Relaxed structures from a DFT study of the reaction Ge2H6(g) → GeH3* + GeH3* (dissociative adsorption; the two halves go to facing atoms of two dimer rows) at whichever two nearby dimer atoms give the lowest path (bare Si and bare Si) on clean Si(001)-2×1, strained by +1.5% in its plane

They can include metastable forms and reference structures, such as a clean host or a free molecule. Learned potentials proposed many of the starting structures, and made any amorphous part.

A slab (Ge2H38Si112), relaxed in r2SCAN+rVV10 with the first 64 atoms held:
152
Lattice="15.6054 0 0 0 15.6054 0 0 0 27.5" pbc="T T F"
H 1.951 0.807 6
H 5.852 0.807 6
H 9.753 0.807 6
H 13.655 0.807 6
H 1.951 3.094 6
H 5.852 3.094 6
H 9.753 3.094 6
H 13.655 3.094 6
H 1.951 4.708 6
H 5.852 4.708 6
H 9.753 4.708 6
H 13.655 4.708 6
H 1.951 6.996 6
H 5.852 6.996 6
H 9.753 6.996 6
H 13.655 6.996 6
H 1.951 8.61 6
H 5.852 8.61 6
H 9.753 8.61 6
H 13.655 8.61 6
H 1.951 10.897 6
H 5.852 10.897 6
H 9.753 10.897 6
H 13.655 10.897 6
H 1.951 12.511 6
H 5.852 12.511 6
H 9.753 12.511 6
H 13.655 12.511 6
H 1.951 14.798 6
H 5.852 14.798 6
H 9.753 14.798 6
H 13.655 14.798 6
Si 1.951 1.951 6.955
Si 5.852 1.951 6.955
Si 9.753 1.951 6.955
Si 13.655 1.951 6.955
Si 1.951 5.852 6.955
Si 5.852 5.852 6.955
Si 9.753 5.852 6.955
Si 13.655 5.852 6.955
Si 1.951 9.753 6.955
Si 5.852 9.753 6.955
Si 9.753 9.753 6.955
Si 13.655 9.753 6.955
Si 1.951 13.655 6.955
Si 5.852 13.655 6.955
Si 9.753 13.655 6.955
Si 13.655 13.655 6.955
Si 0 1.951 8.3
Si 3.901 1.951 8.3
Si 7.803 1.951 8.3
Si 11.704 1.951 8.3
Si 0 5.852 8.3
Si 3.901 5.852 8.3
Si 7.803 5.852 8.3
Si 11.704 5.852 8.3
Si 0 9.753 8.3
Si 3.901 9.753 8.3
Si 7.803 9.753 8.3
Si 11.704 9.753 8.3
Si 0 13.655 8.3
Si 3.901 13.655 8.3
Si 7.803 13.655 8.3
Si 11.704 13.655 8.3
Si 11.744 -0.001 9.64
Si 15.567 0 9.639
Si 3.927 3.902 9.639
Si 7.765 3.903 9.637
Si 15.564 3.899 9.645
Si 3.932 7.805 9.643
Si 7.766 7.804 9.644
Si 11.739 7.803 9.637
Si 15.568 7.803 9.635
Si 3.948 11.704 9.63
Si 7.773 11.703 9.638
Si 11.746 11.704 9.645
Si 15.58 11.706 9.65
Si 3.933 15.603 9.644
Si 11.734 3.902 9.652
Si 7.778 15.603 9.651
Si 1.946 3.901 10.896
Si 9.738 3.908 10.898
Si 1.942 7.816 10.889
Si 9.757 7.807 10.886
Si 1.978 11.704 10.885
Si 9.755 11.7 10.888
Si 1.943 15.592 10.89
Si 9.77 15.599 10.902
Si 13.655 0.002 11.081
Si 5.844 3.904 11.066
Si 13.651 3.895 11.096
Si 5.846 7.808 11.083
Si 13.654 7.8 11.07
Si 5.856 11.703 11.069
Si 13.663 11.71 11.09
Si 5.852 15.601 11.083
Si 1.899 1.942 12.192
Si 9.752 1.953 12.2
Si 1.899 5.861 12.191
Si 9.725 5.865 12.194
Si 1.951 9.761 12.198
Si 9.753 9.753 12.182
Si 1.952 13.646 12.198
Si 9.78 13.641 12.199
Si 13.661 1.939 12.494
Si 5.871 1.957 12.461
Si 5.873 5.848 12.464
Si 13.674 5.857 12.473
Si 13.659 9.748 12.462
Si 5.837 9.763 12.475
Si 5.834 13.646 12.472
Si 13.647 13.664 12.483
Si 0.118 1.924 13.731
Si 3.802 1.936 13.673
Si 11.592 1.851 13.719
Si 7.916 2.058 13.722
Si 7.923 5.792 13.718
Si 0.118 5.877 13.73
Si 3.802 5.87 13.671
Si 11.598 5.895 13.667
Si 0.103 9.663 13.708
Si 11.59 9.744 13.664
Si 7.914 9.763 13.664
Si 3.785 9.88 13.731
Si 3.785 13.528 13.733
Si 7.906 13.606 13.673
Si 0.103 13.747 13.708
Si 11.586 13.711 13.719
Si 8.815 0.018 14.434
Si 2.763 3.904 14.392
Si 10.678 3.883 14.432
Si 2.83 7.865 14.414
Si 0.988 11.706 14.435
Si 2.834 15.545 14.418
Si 8.541 7.797 14.789
Si 10.967 11.708 14.796
Si 10.932 7.815 14.886
Si 8.576 11.686 14.89
Si 0.568 3.901 14.984
Si 0.629 0.011 15.08
Si 8.46 3.918 15.101
Si 0.625 7.792 15.081
Si 11.031 15.593 15.082
Si 3.216 11.703 15.157
H 13.343 7.818 17.007
H 6.175 11.632 17.031
Ge 11.817 7.795 17.087
Ge 7.701 11.695 17.095
H 11.376 6.535 17.825
H 8.114 12.971 17.823
H 11.342 9.022 17.861
H 8.214 10.487 17.874

A slab (Ge2H38Si112), relaxed in r2SCAN+rVV10 with the first 64 atoms held:
152
Lattice="15.6054 0 0 0 15.6054 0 0 0 27.5" pbc="T T F"
H 1.951 0.807 6
H 5.852 0.807 6
H 9.753 0.807 6
H 13.655 0.807 6
H 1.951 3.094 6
H 5.852 3.094 6
H 9.753 3.094 6
H 13.655 3.094 6
H 1.951 4.708 6
H 5.852 4.708 6
H 9.753 4.708 6
H 13.655 4.708 6
H 1.951 6.996 6
H 5.852 6.996 6
H 9.753 6.996 6
H 13.655 6.996 6
H 1.951 8.61 6
H 5.852 8.61 6
H 9.753 8.61 6
H 13.655 8.61 6
H 1.951 10.897 6
H 5.852 10.897 6
H 9.753 10.897 6
H 13.655 10.897 6
H 1.951 12.511 6
H 5.852 12.511 6
H 9.753 12.511 6
H 13.655 12.511 6
H 1.951 14.798 6
H 5.852 14.798 6
H 9.753 14.798 6
H 13.655 14.798 6
Si 1.951 1.951 6.955
Si 5.852 1.951 6.955
Si 9.753 1.951 6.955
Si 13.655 1.951 6.955
Si 1.951 5.852 6.955
Si 5.852 5.852 6.955
Si 9.753 5.852 6.955
Si 13.655 5.852 6.955
Si 1.951 9.753 6.955
Si 5.852 9.753 6.955
Si 9.753 9.753 6.955
Si 13.655 9.753 6.955
Si 1.951 13.655 6.955
Si 5.852 13.655 6.955
Si 9.753 13.655 6.955
Si 13.655 13.655 6.955
Si 0 1.951 8.3
Si 3.901 1.951 8.3
Si 7.803 1.951 8.3
Si 11.704 1.951 8.3
Si 0 5.852 8.3
Si 3.901 5.852 8.3
Si 7.803 5.852 8.3
Si 11.704 5.852 8.3
Si 0 9.753 8.3
Si 3.901 9.753 8.3
Si 7.803 9.753 8.3
Si 11.704 9.753 8.3
Si 0 13.655 8.3
Si 3.901 13.655 8.3
Si 7.803 13.655 8.3
Si 11.704 13.655 8.3
Si 3.964 0 9.638
Si 7.788 0 9.644
Si 11.768 0 9.639
Si 15.59 0 9.646
Si 3.919 3.901 9.646
Si 7.745 3.902 9.645
Si 11.718 3.9 9.645
Si 15.545 3.9 9.637
Si 3.963 7.803 9.638
Si 7.777 7.803 9.638
Si 11.762 7.803 9.636
Si 15.592 7.803 9.644
Si 3.919 11.704 9.645
Si 7.745 11.703 9.645
Si 11.718 11.706 9.645
Si 15.545 11.706 9.637
Si 1.985 0 10.88
Si 9.788 0 10.879
Si 1.918 3.901 10.88
Si 9.726 3.903 10.894
Si 1.985 7.803 10.881
Si 9.776 7.803 10.866
Si 1.918 11.704 10.88
Si 9.726 11.703 10.893
Si 5.878 0 11.088
Si 13.681 0 11.093
Si 5.826 3.904 11.094
Si 13.63 3.894 11.082
Si 5.873 7.803 11.089
Si 13.679 7.803 11.081
Si 5.826 11.701 11.094
Si 13.63 11.712 11.082
Si 9.755 1.945 12.195
Si 1.949 1.951 12.188
Si 1.95 5.851 12.189
Si 9.722 5.862 12.176
Si 9.722 9.745 12.174
Si 1.95 9.754 12.189
Si 1.949 13.654 12.187
Si 9.755 13.661 12.194
Si 5.847 1.949 12.487
Si 13.652 1.95 12.493
Si 13.666 5.847 12.471
Si 5.856 5.855 12.493
Si 5.856 9.75 12.492
Si 13.666 9.759 12.47
Si 5.847 13.657 12.487
Si 13.652 13.655 12.494
Si 3.78 1.847 13.718
Si 11.585 1.836 13.729
Si 7.914 2.043 13.716
Si 0.117 2.055 13.718
Si 0.117 5.743 13.716
Si 7.934 5.813 13.704
Si 11.583 5.894 13.664
Si 3.784 5.958 13.716
Si 3.785 9.648 13.717
Si 11.583 9.712 13.662
Si 7.935 9.793 13.703
Si 0.118 9.861 13.716
Si 0.118 13.549 13.716
Si 7.914 13.56 13.716
Si 3.779 13.76 13.717
Si 11.584 13.769 13.729
Si 0.998 0 14.441
Si 2.9 3.904 14.442
Si 10.67 3.875 14.432
Si 0.991 7.802 14.44
Si 2.901 11.702 14.442
Si 10.668 11.73 14.432
Si 8.804 -0.001 14.451
Si 8.491 7.804 14.881
Si 10.901 7.804 14.898
Si 3.225 0.001 15.139
Si 0.671 3.9 15.141
Si 8.455 3.922 15.077
Si 3.217 7.803 15.133
Si 0.672 11.705 15.14
Si 8.453 11.683 15.08
Si 11.032 0 15.155
H 13.414 7.753 16.892
Ge 7.672 7.821 17.112
Ge 11.895 7.814 17.054
H 6.151 7.963 17.079
H 8.033 6.523 17.826
H 11.534 9.091 17.806
H 11.441 6.605 17.867
H 8.262 8.994 17.89

A slab (Ge2H38Si112), relaxed in r2SCAN+rVV10 with the first 64 atoms held:
152
Lattice="15.6054 0 0 0 15.6054 0 0 0 27.5" pbc="T T F"
H 1.951 0.807 6
H 5.852 0.807 6
H 9.753 0.807 6
H 13.655 0.807 6
H 1.951 3.094 6
H 5.852 3.094 6
H 9.753 3.094 6
H 13.655 3.094 6
H 1.951 4.708 6
H 5.852 4.708 6
H 9.753 4.708 6
H 13.655 4.708 6
H 1.951 6.996 6
H 5.852 6.996 6
H 9.753 6.996 6
H 13.655 6.996 6
H 1.951 8.61 6
H 5.852 8.61 6
H 9.753 8.61 6
H 13.655 8.61 6
H 1.951 10.897 6
H 5.852 10.897 6
H 9.753 10.897 6
H 13.655 10.897 6
H 1.951 12.511 6
H 5.852 12.511 6
H 9.753 12.511 6
H 13.655 12.511 6
H 1.951 14.798 6
H 5.852 14.798 6
H 9.753 14.798 6
H 13.655 14.798 6
Si 1.951 1.951 6.955
Si 5.852 1.951 6.955
Si 9.753 1.951 6.955
Si 13.655 1.951 6.955
Si 1.951 5.852 6.955
Si 5.852 5.852 6.955
Si 9.753 5.852 6.955
Si 13.655 5.852 6.955
Si 1.951 9.753 6.955
Si 5.852 9.753 6.955
Si 9.753 9.753 6.955
Si 13.655 9.753 6.955
Si 1.951 13.655 6.955
Si 5.852 13.655 6.955
Si 9.753 13.655 6.955
Si 13.655 13.655 6.955
Si 0 1.951 8.3
Si 3.901 1.951 8.3
Si 7.803 1.951 8.3
Si 11.704 1.951 8.3
Si 0 5.852 8.3
Si 3.901 5.852 8.3
Si 7.803 5.852 8.3
Si 11.704 5.852 8.3
Si 0 9.753 8.3
Si 3.901 9.753 8.3
Si 7.803 9.753 8.3
Si 11.704 9.753 8.3
Si 0 13.655 8.3
Si 3.901 13.655 8.3
Si 7.803 13.655 8.3
Si 11.704 13.655 8.3
Si 3.965 0 9.638
Si 7.788 0 9.644
Si 11.767 0 9.639
Si 15.589 0 9.646
Si 3.92 3.901 9.645
Si 7.746 3.902 9.645
Si 11.719 3.899 9.644
Si 15.545 3.9 9.637
Si 3.963 7.803 9.638
Si 7.778 7.803 9.637
Si 11.762 7.803 9.635
Si 15.591 7.803 9.644
Si 3.92 11.704 9.645
Si 7.745 11.703 9.645
Si 11.717 11.705 9.645
Si 15.544 11.706 9.637
Si 1.985 0 10.88
Si 9.788 0 10.88
Si 1.919 3.902 10.879
Si 9.727 3.901 10.892
Si 1.985 7.803 10.882
Si 9.776 7.803 10.866
Si 1.918 11.704 10.879
Si 9.726 11.702 10.895
Si 5.879 0.001 11.088
Si 13.68 0.001 11.093
Si 5.827 3.904 11.093
Si 13.63 3.894 11.082
Si 5.873 7.803 11.089
Si 13.678 7.803 11.081
Si 5.827 11.701 11.093
Si 13.629 11.711 11.083
Si 9.755 1.945 12.196
Si 1.949 1.951 12.187
Si 1.951 5.851 12.189
Si 9.724 5.861 12.172
Si 9.721 9.742 12.178
Si 1.949 9.755 12.189
Si 1.949 13.654 12.187
Si 9.755 13.66 12.194
Si 5.849 1.95 12.487
Si 13.651 1.95 12.493
Si 13.665 5.848 12.471
Si 5.858 5.855 12.491
Si 5.857 9.751 12.491
Si 13.663 9.758 12.471
Si 5.848 13.657 12.487
Si 13.651 13.656 12.493
Si 3.782 1.849 13.717
Si 11.585 1.837 13.73
Si 7.914 2.045 13.719
Si 0.116 2.054 13.716
Si 0.117 5.746 13.715
Si 7.938 5.811 13.698
Si 11.583 5.894 13.662
Si 3.787 5.955 13.716
Si 3.785 9.651 13.714
Si 11.582 9.711 13.667
Si 7.933 9.791 13.707
Si 0.115 9.86 13.715
Si 0.116 13.552 13.716
Si 7.914 13.562 13.716
Si 3.781 13.758 13.716
Si 11.584 13.77 13.728
Si 0.997 0 14.441
Si 2.902 3.904 14.443
Si 10.67 3.876 14.434
Si 0.99 7.803 14.44
Si 2.901 11.703 14.442
Si 10.669 11.731 14.432
Si 8.802 0.001 14.454
Si 8.489 7.798 14.881
Si 10.899 7.802 14.9
Si 3.224 0.001 15.131
Si 0.672 3.901 15.135
Si 8.454 3.925 15.079
Si 3.217 7.804 15.125
Si 0.671 11.705 15.134
Si 8.456 11.684 15.077
Si 11.032 0.001 15.153
H 13.399 7.975 16.902
H 6.206 7.251 17.077
Ge 7.654 7.736 17.107
Ge 11.889 7.792 17.058
H 7.698 9.124 17.741
H 11.628 6.465 17.764
H 11.343 8.933 17.911
H 8.476 6.777 17.964

A slab (Ge2H38Si112), relaxed in r2SCAN+rVV10 with the first 64 atoms held:
152
Lattice="15.6054 0 0 0 15.6054 0 0 0 27.5" pbc="T T F"
H 1.951 0.807 6
H 5.852 0.807 6
H 9.753 0.807 6
H 13.655 0.807 6
H 1.951 3.094 6
H 5.852 3.094 6
H 9.753 3.094 6
H 13.655 3.094 6
H 1.951 4.708 6
H 5.852 4.708 6
H 9.753 4.708 6
H 13.655 4.708 6
H 1.951 6.996 6
H 5.852 6.996 6
H 9.753 6.996 6
H 13.655 6.996 6
H 1.951 8.61 6
H 5.852 8.61 6
H 9.753 8.61 6
H 13.655 8.61 6
H 1.951 10.897 6
H 5.852 10.897 6
H 9.753 10.897 6
H 13.655 10.897 6
H 1.951 12.511 6
H 5.852 12.511 6
H 9.753 12.511 6
H 13.655 12.511 6
H 1.951 14.798 6
H 5.852 14.798 6
H 9.753 14.798 6
H 13.655 14.798 6
Si 1.951 1.951 6.955
Si 5.852 1.951 6.955
Si 9.753 1.951 6.955
Si 13.655 1.951 6.955
Si 1.951 5.852 6.955
Si 5.852 5.852 6.955
Si 9.753 5.852 6.955
Si 13.655 5.852 6.955
Si 1.951 9.753 6.955
Si 5.852 9.753 6.955
Si 9.753 9.753 6.955
Si 13.655 9.753 6.955
Si 1.951 13.655 6.955
Si 5.852 13.655 6.955
Si 9.753 13.655 6.955
Si 13.655 13.655 6.955
Si 0 1.951 8.3
Si 3.901 1.951 8.3
Si 7.803 1.951 8.3
Si 11.704 1.951 8.3
Si 0 5.852 8.3
Si 3.901 5.852 8.3
Si 7.803 5.852 8.3
Si 11.704 5.852 8.3
Si 0 9.753 8.3
Si 3.901 9.753 8.3
Si 7.803 9.753 8.3
Si 11.704 9.753 8.3
Si 0 13.655 8.3
Si 3.901 13.655 8.3
Si 7.803 13.655 8.3
Si 11.704 13.655 8.3
Si 3.958 0.002 9.632
Si 15.59 0.001 9.642
Si 3.916 3.9 9.643
Si 15.549 3.899 9.632
Si 3.953 7.8 9.63
Si 7.778 7.803 9.64
Si 11.749 7.801 9.646
Si 15.59 7.802 9.638
Si 3.916 11.705 9.638
Si 7.758 11.705 9.646
Si 11.729 11.704 9.64
Si 15.554 11.707 9.63
Si 7.755 3.903 9.654
Si 11.714 3.903 9.65
Si 7.793 15.603 9.65
Si 11.751 15.604 9.654
Si 1.983 0.002 10.879
Si 9.777 -0.001 10.926
Si 1.918 3.899 10.881
Si 9.73 3.903 10.926
Si 1.979 7.801 10.879
Si 9.762 7.795 10.9
Si 1.922 11.706 10.881
Si 9.745 11.713 10.9
Si 5.87 0.009 11.072
Si 13.684 0.004 11.086
Si 5.823 3.898 11.086
Si 13.636 3.892 11.072
Si 5.862 7.793 11.069
Si 13.681 7.798 11.075
Si 5.825 11.709 11.075
Si 13.645 11.714 11.069
Si 1.951 1.95 12.189
Si 9.753 1.952 12.219
Si 1.948 5.851 12.185
Si 9.737 5.871 12.224
Si 1.951 9.753 12.182
Si 9.753 9.754 12.17
Si 9.77 13.637 12.224
Si 1.953 13.657 12.185
Si 5.812 9.745 12.445
Si 13.694 9.762 12.445
Si 5.842 1.947 12.483
Si 13.664 1.954 12.483
Si 13.684 5.838 12.457
Si 5.828 5.852 12.475
Si 5.822 13.669 12.457
Si 13.678 13.655 12.475
Si 11.621 9.744 13.619
Si 7.886 9.764 13.618
Si 3.781 1.845 13.717
Si 11.605 1.852 13.716
Si 7.901 2.049 13.716
Si 0.12 2.055 13.717
Si 0.123 5.741 13.715
Si 7.88 5.758 13.71
Si 11.624 5.863 13.665
Si 3.773 5.957 13.714
Si 3.774 9.644 13.711
Si 0.127 9.861 13.711
Si 0.128 13.55 13.713
Si 7.883 13.643 13.665
Si 11.626 13.748 13.71
Si 3.778 13.767 13.715
Si 1.002 0.002 14.438
Si 8.815 0.033 14.407
Si 2.9 3.899 14.436
Si 10.691 3.868 14.408
Si 0.992 7.8 14.437
Si 2.911 11.706 14.435
Si 8.614 7.779 14.542
Si 10.893 11.727 14.546
Si 10.955 7.809 14.838
Si 8.552 11.698 14.838
Si 3.228 0.003 15.143
Si 0.675 3.898 15.14
Si 8.473 3.903 15.09
Si 3.22 7.802 15.138
Si 0.685 11.704 15.135
Si 11.033 15.604 15.089
H 13.304 7.905 16.99
H 6.198 11.619 16.987
Ge 11.777 7.882 17.063
Ge 7.725 11.624 17.062
H 11.298 9.148 17.766
H 8.188 10.348 17.759
H 11.334 6.657 17.855
H 8.181 12.838 17.862

A slab (Ge2H38Si112), relaxed in r2SCAN+rVV10 with the first 64 atoms held:
152
Lattice="15.6054 0 0 0 15.6054 0 0 0 27.5" pbc="T T F"
H 1.951 0.807 6
H 5.852 0.807 6
H 9.753 0.807 6
H 13.655 0.807 6
H 1.951 3.094 6
H 5.852 3.094 6
H 9.753 3.094 6
H 13.655 3.094 6
H 1.951 4.708 6
H 5.852 4.708 6
H 9.753 4.708 6
H 13.655 4.708 6
H 1.951 6.996 6
H 5.852 6.996 6
H 9.753 6.996 6
H 13.655 6.996 6
H 1.951 8.61 6
H 5.852 8.61 6
H 9.753 8.61 6
H 13.655 8.61 6
H 1.951 10.897 6
H 5.852 10.897 6
H 9.753 10.897 6
H 13.655 10.897 6
H 1.951 12.511 6
H 5.852 12.511 6
H 9.753 12.511 6
H 13.655 12.511 6
H 1.951 14.798 6
H 5.852 14.798 6
H 9.753 14.798 6
H 13.655 14.798 6
Si 1.951 1.951 6.955
Si 5.852 1.951 6.955
Si 9.753 1.951 6.955
Si 13.655 1.951 6.955
Si 1.951 5.852 6.955
Si 5.852 5.852 6.955
Si 9.753 5.852 6.955
Si 13.655 5.852 6.955
Si 1.951 9.753 6.955
Si 5.852 9.753 6.955
Si 9.753 9.753 6.955
Si 13.655 9.753 6.955
Si 1.951 13.655 6.955
Si 5.852 13.655 6.955
Si 9.753 13.655 6.955
Si 13.655 13.655 6.955
Si 0 1.951 8.3
Si 3.901 1.951 8.3
Si 7.803 1.951 8.3
Si 11.704 1.951 8.3
Si 0 5.852 8.3
Si 3.901 5.852 8.3
Si 7.803 5.852 8.3
Si 11.704 5.852 8.3
Si 0 9.753 8.3
Si 3.901 9.753 8.3
Si 7.803 9.753 8.3
Si 11.704 9.753 8.3
Si 0 13.655 8.3
Si 3.901 13.655 8.3
Si 7.803 13.655 8.3
Si 11.704 13.655 8.3
Si 3.96 0.002 9.635
Si 7.789 0 9.646
Si 15.586 0 9.646
Si 3.921 3.901 9.646
Si 7.749 3.903 9.647
Si 11.718 3.901 9.645
Si 15.547 3.899 9.635
Si 3.958 7.801 9.635
Si 7.777 7.802 9.64
Si 11.752 7.803 9.645
Si 15.587 7.802 9.643
Si 3.92 11.704 9.643
Si 7.755 11.703 9.644
Si 11.729 11.705 9.639
Si 15.549 11.706 9.634
Si 11.758 15.604 9.647
Si 1.982 0.001 10.879
Si 1.919 3.901 10.879
Si 9.728 3.909 10.901
Si 1.981 7.802 10.879
Si 9.764 7.807 10.889
Si 1.92 11.705 10.879
Si 9.742 11.7 10.887
Si 9.78 15.599 10.901
Si 5.873 0.007 11.078
Si 5.829 3.904 11.094
Si 13.633 3.894 11.078
Si 5.867 7.796 11.08
Si 13.676 7.804 11.083
Si 5.83 11.702 11.083
Si 13.639 11.71 11.079
Si 13.678 15.603 11.094
Si 1.951 1.951 12.187
Si 9.754 1.951 12.202
Si 1.95 5.851 12.186
Si 9.724 5.865 12.199
Si 1.951 9.753 12.186
Si 9.752 9.755 12.182
Si 9.782 13.641 12.198
Si 1.951 13.655 12.186
Si 5.849 1.949 12.487
Si 13.658 1.952 12.487
Si 13.67 5.843 12.467
Si 5.852 5.855 12.492
Si 5.841 9.746 12.469
Si 13.666 9.761 12.469
Si 5.836 13.663 12.466
Si 13.655 13.652 12.491
Si 3.783 1.849 13.717
Si 11.594 1.852 13.723
Si 0.119 2.053 13.717
Si 7.913 2.05 13.722
Si 0.119 5.745 13.715
Si 7.919 5.804 13.721
Si 11.599 5.893 13.67
Si 3.782 5.956 13.713
Si 3.784 9.648 13.712
Si 11.592 9.75 13.662
Si 7.915 9.752 13.663
Si 0.118 9.859 13.712
Si 0.119 13.551 13.713
Si 7.907 13.614 13.67
Si 11.588 13.706 13.72
Si 3.782 13.762 13.715
Si 1 -0.001 14.441
Si 8.827 0.019 14.437
Si 2.902 3.903 14.441
Si 10.68 3.883 14.44
Si 0.992 7.803 14.439
Si 2.909 11.704 14.439
Si 8.549 7.798 14.807
Si 10.952 11.708 14.794
Si 10.941 7.819 14.883
Si 8.56 11.686 14.883
Si 3.229 0.002 15.135
Si 0.673 3.899 15.135
Si 8.46 3.919 15.085
Si 3.221 7.803 15.128
Si 0.68 11.704 15.128
Si 11.045 15.589 15.086
H 13.391 7.831 16.958
H 6.113 11.68 16.956
Ge 11.866 7.813 17.068
Ge 7.639 11.691 17.069
H 11.447 6.56 17.831
H 11.418 9.047 17.844
H 8.079 10.45 17.84
H 8.063 12.939 17.837
